Relaxed point defects in Cu2InAlSeS3 (P1)

Each is one defect in a periodic cell, named by the atoms that it adds and removes. Nearby atoms may have rearranged, and its site needn't be the most stable one. Unless it was free, the lattice is the bulk crystal's, which may come from another functional.

Co in place of one In atom (Al6CoCu12In5S18Se6, charge +1, atomic moments summing to 1 μB), loosely relaxed in r2SCAN:
48
Lattice="8.2124 -2.7113 5.4704 8.2123 2.72 -5.4722 2.6936 8.2472 5.4684" pbc="T T T"
Cu 8.26 2.769 -5.406
Co 10.937 2.858 -2.853
Se 9.53 1.455 -1.477
S 12.233 4.124 -1.439
Se 9.388 6.82 -1.37
Se 3.949 1.344 -1.342
S 6.863 4.228 -1.343
Cu 10.898 0.056 -0.061
Al 8.14 2.819 -0.08
Al 13.525 2.853 -0.079
Cu 10.984 5.462 -0.062
Cu 5.467 5.485 -0.001
Cu 5.426 -0.017 0.074
S 12.176 1.535 1.221
S 6.717 1.563 1.224
S 4.079 4.088 1.231
S 9.547 4.088 1.211
S 15.007 4.065 1.196
S 6.692 7.041 1.219
S 12.152 7.029 1.206
S 9.531 9.559 1.219
S 1.339 1.452 1.337
Cu 16.298 2.713 2.543
In 13.655 0.115 2.647
Cu 10.772 2.736 2.606
In 8.144 5.588 2.636
In 13.619 5.587 2.619
In 8.179 0.142 2.651
Cu 5.261 2.728 2.667
Cu 10.818 8.263 2.662
Se 6.71 -1.38 4.138
Se 6.634 4.115 4.13
Se 12.125 4.117 4.115
S 4.094 7.011 4.127
S 9.544 7.026 4.131
S 15.03 7.01 4.096
S 9.604 1.5 4.169
Al 10.811 5.64 5.42
Al 16.285 5.632 5.411
Al 10.827 0.091 5.494
Cu 8.19 2.792 5.479
Al 5.349 5.663 5.475
S 9.423 4.34 6.698
S 12.264 6.883 6.674
S 6.688 6.942 6.796
In 10.891 2.889 8.116
Cu 13.5 5.547 8.066
Cu 8.019 5.588 8.052

Ni in place of one Al atom (Al5Cu12In6NiS18Se6, charge -1, atomic moments summing to 1.8 μB), loosely relaxed in r2SCAN:
48
Lattice="8.2124 -2.7113 5.4704 8.2123 2.72 -5.4722 2.6936 8.2472 5.4684" pbc="T T T"
Cu 8.227 2.721 -5.44
In 10.874 2.781 -2.777
Se 3.924 1.347 -1.351
Se 9.448 1.256 -1.342
S 12.327 4.224 -1.348
S 6.804 4.301 -1.296
Se 9.394 6.822 -1.341
Ni 8.114 2.859 -0.153
Al 13.562 2.846 -0.041
Cu 5.51 0.054 0.055
Cu 10.923 5.444 0.05
S 12.199 1.539 1.227
S 6.736 1.609 1.186
S 4.031 4.102 1.232
S 9.502 4.06 1.196
S 14.996 4.098 1.219
S 6.701 7.036 1.242
S 12.186 7.026 1.211
S 9.497 9.584 1.25
S 1.247 1.547 1.256
In 8.111 0.179 2.607
Cu 5.302 2.696 2.558
Cu 16.211 2.734 2.616
Cu 10.763 2.777 2.563
In 8.185 5.547 2.609
Cu 10.785 8.215 2.601
In 13.672 0.174 2.709
In 13.619 5.595 2.657
Se 6.685 -1.369 4.119
S 9.59 1.507 4.124
Se 6.64 4.104 4.094
Se 12.081 4.132 4.11
S 4.092 6.997 4.139
S 9.535 7.002 4.128
S 15.07 6.978 4.122
Al 10.822 0.132 5.44
Al 5.36 5.615 5.421
Al 10.792 5.65 5.434
Cu 8.194 2.771 5.454
Cu 13.635 2.814 5.471
Al 16.298 5.617 5.456
Cu 13.676 8.228 5.463
S 9.429 4.316 6.691
S 6.774 6.869 6.687
S 12.223 6.864 6.711
In 10.873 2.887 8.131
Cu 8.024 5.52 8.061
Cu 13.497 5.521 8.066

Ni in place of one Al atom (Al5Cu12In6NiS18Se6, charge +1, atomic moments summing to 1.8 μB), relaxed in r2SCAN:
48
Lattice="8.2124 -2.7113 5.4704 8.2123 2.72 -5.4722 2.6936 8.2472 5.4684" pbc="T T T"
Cu 8.216 2.722 -5.445
In 10.852 2.799 -2.791
Se 3.944 1.336 -1.365
S 12.318 4.231 -1.352
Se 9.388 6.823 -1.359
Se 9.346 1.376 -1.288
S 6.884 4.223 -1.329
Al 13.566 2.843 -0.054
Cu 5.478 0.024 0.036
Cu 10.915 0.048 -0.022
Ni 8.061 2.9 0.014
Cu 5.493 5.474 -0.042
Cu 10.92 5.49 0.027
S 12.186 1.545 1.221
S 1.238 1.551 1.234
S 6.698 1.556 1.199
S 4.062 4.093 1.209
S 9.563 4.066 1.204
S 15.003 4.093 1.216
S 6.697 7.021 1.222
S 12.171 7.043 1.231
S 9.516 9.566 1.239
In 8.129 0.133 2.619
Cu 5.313 2.71 2.576
Cu 16.218 2.749 2.621
Cu 10.788 2.796 2.595
In 8.172 5.559 2.612
In 13.628 5.6 2.645
Cu 10.807 8.243 2.649
In 13.668 0.145 2.66
Se 6.678 -1.39 4.116
S 9.588 1.514 4.108
Se 6.642 4.094 4.106
Se 12.126 4.1 4.117
S 4.089 7.009 4.127
S 9.551 6.999 4.127
S 15.027 7.013 4.136
Al 10.829 0.131 5.421
Al 5.348 5.626 5.413
Al 10.796 5.62 5.437
Al 16.285 5.629 5.435
Cu 8.196 2.761 5.458
S 9.42 4.304 6.695
S 6.765 6.858 6.713
S 12.239 6.855 6.693
In 10.894 2.884 8.109
Cu 8.014 5.506 8.078
Cu 13.51 5.52 8.068

Ni in place of one Al atom (Al5Cu12In6NiS18Se6, charge +3), relaxed in r2SCAN:
48
Lattice="8.2124 -2.7113 5.4704 8.2123 2.72 -5.4722 2.6936 8.2472 5.4684" pbc="T T T"
Cu 8.223 2.735 -5.449
In 10.872 2.804 -2.785
Se 3.951 1.319 -1.367
S 6.943 4.195 -1.275
S 12.342 4.224 -1.344
Se 9.392 6.81 -1.342
Se 9.322 1.382 -1.242
Cu 5.474 0.035 0.039
Cu 10.91 0.06 -0.014
Al 13.597 2.828 -0.049
Cu 5.506 5.463 -0.038
Cu 10.92 5.49 0.024
Ni 8.072 2.886 0.051
S 1.238 1.543 1.248
S 12.205 1.529 1.226
S 6.704 1.564 1.168
S 9.58 4.027 1.176
S 4.078 4.078 1.199
S 15.029 4.08 1.239
S 6.712 7.002 1.228
S 12.165 7.04 1.26
S 9.543 9.569 1.253
In 8.137 0.117 2.615
Cu 5.327 2.713 2.565
Cu 10.805 2.782 2.579
In 8.187 5.538 2.619
In 13.687 0.13 2.681
Cu 16.216 2.743 2.65
In 13.639 5.593 2.654
Cu 10.818 8.249 2.683
Se 6.69 -1.413 4.105
S 9.581 1.519 4.095
Se 6.653 4.071 4.108
Se 12.138 4.062 4.113
S 4.105 6.998 4.135
S 9.561 6.984 4.145
S 15.025 7.022 4.15
Al 10.823 0.122 5.412
Al 5.358 5.61 5.425
Al 10.804 5.589 5.445
Cu 8.198 2.756 5.461
Al 16.299 5.633 5.453
S 9.419 4.28 6.709
S 12.25 6.846 6.689
S 6.785 6.851 6.725
In 10.909 2.87 8.12
Cu 8.016 5.484 8.086
Cu 13.519 5.502 8.071

Ni in place of one Al atom (Al5Cu12In6NiS18Se6, charge -3), loosely relaxed in r2SCAN:
48
Lattice="8.2124 -2.7113 5.4704 8.2123 2.72 -5.4722 2.6936 8.2472 5.4684" pbc="T T T"
In 10.808 2.715 -2.709
Se 3.874 1.359 -1.422
S 12.27 4.191 -1.28
Se 9.391 6.804 -1.333
Se 9.342 1.292 -1.247
S 7.003 4.094 -1.191
Al 13.636 2.828 -0.089
Cu 5.568 5.4 -0.031
Cu 10.88 5.412 0.105
Ni 8.127 2.5 0.413
S 6.302 1.534 1.151
S 12.289 1.511 1.205
S 9.548 3.971 1.241
S 4.019 4.142 1.23
S 15.032 4.088 1.239
S 12.155 6.996 1.229
S 9.521 9.605 1.225
S 1.275 1.55 1.266
S 6.742 7.005 1.25
In 8.304 0.6 2.217
Cu 5.163 2.738 2.649
Cu 10.903 2.745 2.585
In 8.251 5.47 2.6
Cu 10.8 8.259 2.615
Cu 16.165 2.651 2.662
In 13.659 5.612 2.655
In 13.757 0.201 2.777
Se 6.844 -1.183 3.983
Se 6.607 4.085 4.1
S 4.07 6.976 4.14
S 9.54 6.992 4.126
S 15.146 6.998 4.099
S 9.65 1.56 4.17
Se 12.192 4.133 4.155
Cu 8.192 -2.619 5.44
Al 10.83 0.133 5.44
Al 5.312 5.577 5.434
Al 10.839 5.666 5.416
Cu 8.044 8.142 5.429
Cu 13.697 8.241 5.385
Cu 8.203 2.791 5.469
Al 16.319 5.615 5.471
S 9.439 4.363 6.675
S 6.706 6.802 6.7
S 12.272 6.848 6.675
Cu 13.469 5.46 8.036
In 10.831 2.894 8.116
Cu 8.128 5.629 8.105

Ni in place of one Al atom (Al5Cu12In6NiS18Se6, charge -2, atomic moments summing to 1 μB), loosely relaxed in r2SCAN:
48
Lattice="8.2124 -2.7113 5.4704 8.2123 2.72 -5.4722 2.6936 8.2472 5.4684" pbc="T T T"
Cu 8.232 2.697 -5.415
In 10.843 2.745 -2.775
Se 9.379 6.817 -1.352
Se 3.954 1.348 -1.349
Se 9.392 1.335 -1.311
S 12.286 4.205 -1.331
S 6.881 4.282 -1.345
Ni 8.006 2.831 -0.047
Al 13.527 2.839 -0.032
Cu 5.48 5.472 -0.031
Cu 5.53 0.045 0.079
Cu 10.896 5.432 0.075
S 12.171 1.535 1.237
S 1.257 1.554 1.243
S 9.478 4.03 1.179
S 4.048 4.101 1.225
S 14.97 4.124 1.186
S 6.702 7.017 1.239
S 12.171 7.025 1.206
S 6.701 1.584 1.271
S 9.482 9.563 1.258
In 8.073 0.143 2.629
Cu 5.258 2.694 2.595
Cu 10.74 2.777 2.571
Cu 16.197 2.763 2.558
In 8.224 5.531 2.597
Cu 10.811 8.237 2.621
In 13.694 0.207 2.712
In 13.591 5.59 2.656
S 9.586 1.486 4.13
Se 6.634 4.11 4.09
Se 12.085 4.119 4.129
S 4.099 6.996 4.143
S 9.543 7.004 4.134
S 15.04 6.969 4.131
Se 6.663 -1.401 4.168
Al 10.838 0.125 5.436
Cu 8.202 2.786 5.442
Al 5.361 5.606 5.431
Al 10.8 5.657 5.437
Cu 13.628 8.26 5.431
Al 16.286 5.608 5.456
S 9.435 4.319 6.699
S 6.779 6.852 6.683
S 12.227 6.86 6.721
In 10.883 2.878 8.132
Cu 8.016 5.51 8.075
Cu 13.513 5.518 8.067

Ni in place of one Al atom (Al5Cu12In6NiS18Se6, atomic moments summing to 2.7 μB), relaxed in r2SCAN:
48
Lattice="8.2124 -2.7113 5.4704 8.2123 2.72 -5.4722 2.6936 8.2472 5.4684" pbc="T T T"
Cu 8.227 2.72 -5.448
In 10.849 2.793 -2.782
Se 3.934 1.338 -1.362
S 12.321 4.225 -1.353
Se 9.382 6.828 -1.355
Se 9.343 1.368 -1.294
S 6.882 4.227 -1.332
Cu 5.484 0.013 0.037
Cu 10.921 0.038 -0.029
Al 13.565 2.845 -0.048
Ni 8.069 2.902 0.022
Cu 5.49 5.473 -0.041
Cu 10.936 5.488 0.025
S 6.698 1.548 1.199
S 12.191 1.542 1.219
S 1.245 1.552 1.236
S 4.052 4.096 1.21
S 9.565 4.089 1.209
S 14.997 4.101 1.214
S 6.702 7.02 1.225
S 12.179 7.043 1.231
S 9.506 9.575 1.237
In 8.122 0.137 2.625
Cu 5.305 2.703 2.562
Cu 16.214 2.744 2.604
Cu 10.79 2.787 2.579
In 8.178 5.561 2.62
Cu 10.8 8.245 2.628
In 13.667 0.148 2.676
In 13.625 5.6 2.654
Se 6.675 -1.385 4.122
S 9.589 1.511 4.108
Se 6.64 4.1 4.099
Se 12.119 4.107 4.124
S 4.093 7 4.128
S 9.555 6.996 4.129
S 15.036 7.008 4.135
Al 10.828 0.132 5.422
Al 5.351 5.621 5.419
Al 10.799 5.628 5.442
Al 16.286 5.629 5.444
Cu 8.198 2.766 5.453
S 9.427 4.305 6.695
S 6.758 6.86 6.71
S 12.233 6.861 6.698
In 10.89 2.882 8.118
Cu 8.019 5.506 8.066
Cu 13.504 5.514 8.057

Ni in place of one Al atom (Al5Cu12In6NiS18Se6, charge +2, atomic moments summing to 0.9 μB), loosely relaxed in r2SCAN:
48
Lattice="8.2124 -2.7113 5.4704 8.2123 2.72 -5.4722 2.6936 8.2472 5.4684" pbc="T T T"
In 10.858 2.793 -2.804
Se 3.927 1.329 -1.377
S 12.321 4.224 -1.366
Se 9.386 6.809 -1.36
Se 9.338 1.374 -1.291
S 6.89 4.213 -1.318
Al 13.571 2.836 -0.067
Cu 5.458 0.028 0.023
Cu 10.899 0.041 -0.031
Cu 16.412 0.011 0.007
Ni 8.064 2.894 0.017
Cu 10.919 5.485 0.01
S 1.222 1.536 1.229
S 12.182 1.53 1.202
S 6.683 1.56 1.164
S 4.048 4.089 1.196
S 9.56 4.062 1.182
S 15.005 4.08 1.218
S 6.681 7.012 1.208
S 12.168 7.031 1.23
S 9.526 9.564 1.237
Cu 5.299 2.709 2.548
In 8.12 0.124 2.591
Cu 16.217 2.743 2.623
Cu 10.787 2.783 2.566
In 8.155 5.55 2.599
In 13.629 5.593 2.643
In 13.667 0.135 2.657
Cu 10.804 8.233 2.654
Se 6.673 -1.401 4.096
S 9.572 1.51 4.082
Se 6.635 4.072 4.089
Se 12.117 4.081 4.095
S 4.08 7 4.115
S 9.54 6.989 4.116
S 15.028 7.009 4.134
Al 10.808 0.125 5.41
Cu 8.179 2.748 5.444
Cu 13.689 2.754 5.411
Al 5.34 5.611 5.398
Al 10.782 5.598 5.42
Al 16.287 5.621 5.434
S 9.404 4.287 6.683
S 6.765 6.847 6.698
S 12.233 6.842 6.67
In 10.882 2.876 8.102
Cu 8.007 5.498 8.072
Cu 13.5 5.513 8.058

Fe in place of one Al atom (Al5Cu12FeIn6S18Se6, charge -1, atomic moments summing to 3.7 μB), loosely relaxed in r2SCAN:
48
Lattice="8.2124 -2.7113 5.4704 8.2123 2.72 -5.4722 2.6936 8.2472 5.4684" pbc="T T T"
Cu 8.236 2.705 -5.435
In 10.874 2.786 -2.789
Se 3.935 1.338 -1.352
Se 9.399 1.321 -1.368
S 6.835 4.273 -1.402
Se 9.384 6.826 -1.361
S 12.308 4.227 -1.341
Cu 5.49 0.012 0.046
Al 13.547 2.85 -0.044
Fe 8.07 2.892 -0.016
Cu 5.482 5.479 -0.021
Cu 10.943 5.487 0.032
S 1.256 1.548 1.235
S 12.176 1.545 1.213
S 4.046 4.1 1.219
S 14.982 4.122 1.19
S 6.703 7.024 1.232
S 12.187 7.04 1.214
S 9.489 9.569 1.232
S 6.682 1.531 1.268
S 9.567 4.127 1.26
In 8.114 0.125 2.645
Cu 5.28 2.717 2.589
Cu 10.787 2.766 2.594
Cu 16.226 2.77 2.551
In 8.195 5.589 2.642
Cu 10.78 8.225 2.587
In 13.644 0.154 2.663
In 13.611 5.596 2.651
Se 6.667 -1.396 4.148
S 9.591 1.501 4.121
Se 6.643 4.113 4.095
Se 12.119 4.119 4.134
S 4.095 6.993 4.131
S 9.566 7.012 4.146
S 15.045 6.988 4.125
Al 10.834 0.131 5.431
Cu 8.207 2.781 5.447
Al 5.357 5.616 5.423
Al 10.81 5.64 5.441
Al 16.287 5.615 5.441
Cu 13.634 8.25 5.442
S 9.437 4.314 6.694
S 6.767 6.854 6.694
S 12.235 6.862 6.712
In 10.882 2.879 8.124
Cu 8.023 5.509 8.064
Cu 13.506 5.514 8.063

Fe in place of one Al atom (Al5Cu12FeIn6S18Se6, charge +1, atomic moments summing to 3.7 μB), loosely relaxed in r2SCAN:
48
Lattice="8.2124 -2.7113 5.4704 8.2123 2.72 -5.4722 2.6936 8.2472 5.4684" pbc="T T T"
Cu 8.218 2.718 -5.452
In 10.884 2.818 -2.82
Se 3.932 1.334 -1.357
S 6.841 4.254 -1.357
Se 9.388 6.822 -1.357
Se 9.412 1.32 -1.343
S 12.31 4.231 -1.341
Cu 5.469 0.014 0.028
Cu 10.952 0.008 -0.002
Al 13.565 2.849 -0.049
Fe 8.08 2.87 -0.017
Cu 5.473 5.491 -0.016
Cu 10.935 5.502 0.026
S 1.232 1.547 1.231
S 6.684 1.534 1.238
S 12.184 1.549 1.222
S 4.054 4.091 1.215
S 9.567 4.108 1.24
S 15 4.1 1.21
S 6.695 7.03 1.224
S 12.178 7.043 1.227
S 9.508 9.574 1.232
In 8.147 0.114 2.647
Cu 5.292 2.723 2.595
Cu 10.794 2.784 2.603
Cu 16.234 2.765 2.606
In 8.155 5.595 2.643
In 13.626 5.6 2.643
Cu 10.778 8.231 2.614
In 13.64 0.129 2.651
Se 6.668 -1.393 4.123
S 9.588 1.518 4.117
Se 6.646 4.098 4.105
Se 12.126 4.11 4.118
S 4.086 7.003 4.125
S 9.56 7.008 4.135
S 15.041 7.004 4.126
Al 10.825 0.134 5.428
Al 5.342 5.621 5.411
Al 10.802 5.621 5.437
Al 16.287 5.625 5.431
Cu 8.198 2.766 5.463
S 9.423 4.308 6.691
S 6.765 6.85 6.702
S 12.24 6.856 6.697
In 10.886 2.885 8.11
Cu 8.022 5.509 8.068
Cu 13.504 5.518 8.069

Fe in place of one Al atom (Al5Cu12FeIn6S18Se6, charge +3, atomic moments summing to 3.7 μB), loosely relaxed in r2SCAN:
48
Lattice="8.2124 -2.7113 5.4704 8.2123 2.72 -5.4722 2.6936 8.2472 5.4684" pbc="T T T"
In 10.888 2.819 -2.828
Se 3.927 1.326 -1.363
S 12.314 4.243 -1.356
Se 9.392 6.808 -1.351
Se 9.414 1.321 -1.331
S 6.843 4.255 -1.343
Al 13.558 2.85 -0.057
Cu 5.46 0.037 0.027
Cu 10.941 0.011 0.008
Cu 16.418 0.028 0.007
Fe 8.088 2.878 -0.016
Cu 10.938 5.509 0.017
S 1.214 1.548 1.224
S 6.683 1.544 1.226
S 12.177 1.545 1.217
S 4.055 4.09 1.216
S 9.575 4.112 1.232
S 15.004 4.085 1.217
S 6.674 7.023 1.221
S 12.177 7.037 1.242
S 9.523 9.573 1.236
In 8.156 0.118 2.629
Cu 5.302 2.74 2.593
Cu 10.795 2.781 2.593
Cu 16.242 2.771 2.62
In 8.146 5.602 2.637
Cu 10.781 8.233 2.631
In 13.64 0.12 2.652
In 13.633 5.599 2.655
Se 6.673 -1.4 4.108
S 9.581 1.526 4.118
Se 6.653 4.091 4.108
Se 12.12 4.094 4.112
S 4.088 7.003 4.135
S 9.551 7.018 4.133
S 15.051 7.006 4.14
Al 10.823 0.132 5.419
Cu 13.669 2.778 5.448
Al 5.344 5.612 5.421
Al 10.797 5.62 5.42
Al 16.29 5.614 5.442
Cu 8.18 2.779 5.473
S 9.425 4.3 6.689
S 12.246 6.846 6.69
S 6.789 6.856 6.703
In 10.891 2.874 8.117
Cu 8.035 5.497 8.069
Cu 13.497 5.516 8.08

Fe in place of one Al atom (Al5Cu12FeIn6S18Se6, charge -3, atomic moments summing to 2.1 μB), relaxed in r2SCAN:
48
Lattice="8.2124 -2.7113 5.4704 8.2123 2.72 -5.4722 2.6936 8.2472 5.4684" pbc="T T T"
In 10.852 2.72 -2.782
Se 3.965 1.36 -1.354
S 12.297 4.186 -1.353
Se 9.341 6.825 -1.383
Se 9.379 1.313 -1.298
S 6.855 4.275 -1.344
Al 13.566 2.823 -0.061
Cu 10.931 0.016 -0.002
Fe 8.083 2.884 -0.006
Cu 5.496 5.483 0.002
Cu 10.925 5.457 -0.008
Cu 10.928 10.946 0.022
Cu 5.51 0.004 0.069
S 15.058 4.019 1.08
S 12.065 7.116 1.072
S 1.275 1.532 1.232
S 6.668 1.546 1.249
S 12.157 1.594 1.224
S 4.052 4.08 1.247
S 9.568 4.118 1.22
S 6.741 7.032 1.249
S 9.537 9.57 1.29
Cu 16.195 2.719 2.546
Cu 5.28 2.692 2.602
Cu 10.788 2.828 2.596
In 8.245 5.571 2.632
In 13.615 5.63 2.616
Cu 10.825 8.222 2.63
In 8.081 0.163 2.664
In 13.675 0.219 2.662
Se 6.649 -1.442 4.12
S 9.634 1.505 4.106
Se 6.637 4.126 4.081
S 4.097 7.028 4.067
Se 12.083 4.088 4.231
S 9.574 7.013 4.169
S 15.11 7.047 4.256
Al 10.846 0.128 5.433
Cu 8.218 2.768 5.417
Al 5.304 5.621 5.392
Al 10.8 5.62 5.461
Al 16.324 5.652 5.474
S 6.76 6.827 6.649
S 9.386 4.314 6.706
S 12.21 6.88 6.72
Cu 13.529 5.556 8.034
In 10.853 2.878 8.116
Cu 7.964 5.488 8.063

Fe in place of one Al atom (Al5Cu12FeIn6S18Se6, charge -2, atomic moments summing to 2.8 μB), loosely relaxed in r2SCAN:
48
Lattice="8.2124 -2.7113 5.4704 8.2123 2.72 -5.4722 2.6936 8.2472 5.4684" pbc="T T T"
Cu 8.238 2.698 -5.428
In 10.846 2.751 -2.785
Se 9.377 1.309 -1.35
Se 3.952 1.351 -1.358
S 12.303 4.218 -1.356
S 6.854 4.276 -1.354
Se 9.381 6.812 -1.367
Al 13.524 2.845 -0.045
Fe 8.084 2.89 -0.017
Cu 5.476 5.485 -0.025
Cu 10.953 5.475 0.04
Cu 5.5 0.023 0.065
S 12.154 1.546 1.207
S 1.256 1.558 1.23
S 6.683 1.559 1.242
S 4.049 4.105 1.223
S 9.567 4.113 1.224
S 14.971 4.116 1.186
S 6.705 7.018 1.24
S 12.189 7.038 1.205
S 9.486 9.555 1.231
In 8.075 0.164 2.635
Cu 5.279 2.706 2.579
Cu 16.196 2.747 2.553
Cu 10.773 2.779 2.584
In 8.247 5.571 2.625
In 13.599 5.592 2.649
Cu 10.79 8.221 2.589
In 13.681 0.203 2.675
S 9.598 1.505 4.125
Se 6.649 4.115 4.082
Se 12.109 4.13 4.14
S 4.105 6.99 4.134
S 15.044 6.972 4.126
Se 6.663 -1.401 4.162
S 9.568 7.027 4.161
Al 10.842 0.131 5.425
Cu 8.202 2.783 5.445
Al 5.372 5.607 5.423
Al 16.287 5.6 5.445
Al 10.812 5.661 5.449
Cu 13.619 8.25 5.419
S 9.439 4.321 6.697
S 6.781 6.847 6.684
S 12.232 6.873 6.728
In 10.883 2.877 8.129
Cu 8.019 5.506 8.072
Cu 13.516 5.522 8.065

Fe in place of one Al atom (Al5Cu12FeIn6S18Se6, atomic moments summing to 4.6 μB), loosely relaxed in r2SCAN:
48
Lattice="8.2124 -2.7113 5.4704 8.2123 2.72 -5.4722 2.6936 8.2472 5.4684" pbc="T T T"
Cu 8.228 2.716 -5.454
In 10.883 2.813 -2.809
Se 3.923 1.338 -1.354
S 6.839 4.261 -1.365
Se 9.385 6.829 -1.354
Se 9.407 1.323 -1.344
S 12.318 4.225 -1.344
Cu 5.473 0.004 0.027
Al 13.566 2.849 -0.043
Fe 8.079 2.877 -0.015
Cu 10.951 5.498 0.021
S 1.24 1.547 1.233
S 6.686 1.526 1.236
S 12.186 1.547 1.219
S 4.044 4.097 1.215
S 9.566 4.125 1.238
S 14.992 4.11 1.208
S 6.702 7.029 1.228
S 12.185 7.042 1.227
S 9.502 9.581 1.233
Cu 5.287 2.718 2.578
Cu 10.785 2.771 2.585
Cu 16.232 2.766 2.585
In 8.161 5.594 2.647
Cu 10.774 8.229 2.599
In 8.141 0.117 2.654
In 13.638 0.133 2.661
In 13.623 5.601 2.655
Se 6.668 -1.387 4.127
S 9.588 1.513 4.118
Se 6.642 4.102 4.101
Se 12.114 4.113 4.124
S 4.09 6.995 4.128
S 9.563 7.003 4.137
S 15.05 6.998 4.127
Al 10.824 0.135 5.431
Al 5.346 5.618 5.42
Al 10.806 5.628 5.443
Al 16.291 5.625 5.441
Cu 8.201 2.772 5.458
Cu 13.685 2.78 5.454
Cu 13.648 8.246 5.462
S 9.432 4.308 6.694
S 6.76 6.852 6.701
S 12.235 6.861 6.705
In 10.88 2.881 8.123
Cu 8.025 5.507 8.058
Cu 13.499 5.511 8.059

Fe in place of one Al atom (Al5Cu12FeIn6S18Se6, charge +2, atomic moments summing to 0.9 μB), relaxed in r2SCAN:
48
Lattice="8.2124 -2.7113 5.4704 8.2123 2.72 -5.4722 2.6936 8.2472 5.4684" pbc="T T T"
In 10.84 2.822 -2.799
Se 3.927 1.327 -1.373
S 12.32 4.235 -1.368
Se 9.368 6.809 -1.353
Se 9.302 1.393 -1.254
S 6.913 4.178 -1.281
Al 13.56 2.842 -0.062
Cu 5.458 0.03 0.03
Cu 10.912 0.028 -0.024
Cu 16.417 0.024 0.003
Fe 8.071 2.88 -0.007
Cu 10.92 5.495 0.012
S 6.728 1.596 1.135
S 9.507 4.041 1.142
S 12.17 1.545 1.201
S 1.213 1.555 1.219
S 4.048 4.081 1.188
S 15.003 4.07 1.22
S 6.677 7.018 1.198
S 12.154 7.043 1.245
S 9.5 9.58 1.222
Cu 5.323 2.712 2.545
Cu 10.755 2.793 2.545
In 8.135 0.111 2.598
In 13.642 0.139 2.649
Cu 16.205 2.726 2.632
In 8.151 5.583 2.606
In 13.614 5.583 2.64
Cu 10.769 8.259 2.631
Se 6.662 -1.393 4.088
S 9.566 1.518 4.08
Se 6.637 4.089 4.088
Se 12.101 4.074 4.081
S 4.068 6.998 4.116
S 9.548 6.995 4.129
S 15.008 7.009 4.117
Al 10.806 0.133 5.4
Cu 8.181 2.755 5.446
Cu 13.688 2.759 5.41
Al 5.323 5.614 5.407
Al 10.793 5.595 5.419
Al 16.269 5.632 5.424
S 9.404 4.289 6.679
S 12.233 6.838 6.668
S 6.748 6.861 6.705
Cu 8.005 5.493 8.048
In 10.877 2.857 8.099
Cu 13.496 5.499 8.059
